Relaxed surfaces of Al2SiSe (R32)

Miller indices refer to the conventional cell with roughly a = 10.0 Å, c = 12.2 Å. A slab's termination, or an adsorbate's site, needn't be the most stable one. Unless it was free, the lattice is the bulk crystal's, which may come from another functional.

A (02-21) slab (18 Al, 9 Se and 9 Si atoms), relaxed in r2SCAN with the first 12 atoms held:
36
Lattice="9.8281 0 0 -4.9141 8.8164 0 0 0 24.2601" pbc="T T F"
Al 8.529 0.874 10.989
Se 1.247 0.845 11.075
Al 2.641 3.039 11.105
Si 7.481 3.039 11.105
Se 1.247 5.232 11.136
Al -1.299 5.203 11.221
Al 6.051 2.405 12.969
Si -1.283 6.793 13.03
Al 2.598 0.15 13.12
Se 7.334 0.15 13.12
Si 3.631 2.323 13.21
Al 1.137 6.711 13.271
Si 2.154 0.192 6.709
Se 6.138 1.955 7.133
Se 0.943 6.654 7.192
Al -1.316 7.385 7.542
Al 3.68 1.773 7.56
Al 2.126 8.691 7.756
Si 3.628 3.719 8.943
Al -3.736 8.339 8.874
Al 2.492 5.848 9.102
Se -2.527 6.026 9.132
Al 6.027 3.509 9.236
Si 3.724 7.93 9.291
Al 3.593 3.88 15.043
Se 6.224 3.871 15.016
Si 2.611 6.082 15.111
Se -3.769 8.345 15.053
Al -1.977 5.872 15.201
Al 3.51 8.357 15.389
Al 0.616 1.356 16.594
Al 0.969 5.06 16.581
Al -1.802 3.235 16.737
Se 2.337 2.99 17.023
Si 8.267 0.957 17.368
Si -1.202 5.443 17.429

A (01-12) slab (18 Al, 9 Se and 9 Si atoms), relaxed in r2SCAN:
36
Lattice="7.0439 0 0 0 9.8281 0 0 0 26.6731" pbc="T T F"
Si 5.045 3.52 6.603
Se 1.595 1.109 7.109
Al 5.267 5.628 7.571
Al 1.423 8.721 7.701
Al 3.394 2.679 8.19
Al 6.749 2.732 8.197
Si 6.71 7.359 8.446
Se 3.285 7.363 8.472
Si 1.583 3.652 9.503
Se 5.058 1.302 9.57
Al 1.384 6.059 9.59
Al 5.096 8.618 9.711
Al 1.323 3.598 11.922
Se 1.408 6.144 12.121
Si 4.878 8.628 12.085
Al 5.074 1.214 12.183
Se 3.147 2.475 13.337
Si 6.669 2.627 13.337
Al 3.147 7.547 13.337
Al 6.669 7.587 13.337
Al 1.219 1.214 14.491
Se 4.886 6.144 14.552
Si 1.416 8.628 14.588
Al 4.97 3.598 14.751
Al 1.198 8.618 16.962
Se 1.235 1.302 17.103
Al 4.909 6.059 17.083
Si 4.711 3.652 17.17
Se 3.009 7.363 18.201
Si 6.627 7.359 18.227
Al 2.9 2.679 18.483
Al 6.589 2.732 18.476
Al 4.871 8.721 18.973
Al 1.027 5.628 19.102
Se 4.698 1.109 19.564
Si 1.248 3.52 20.07
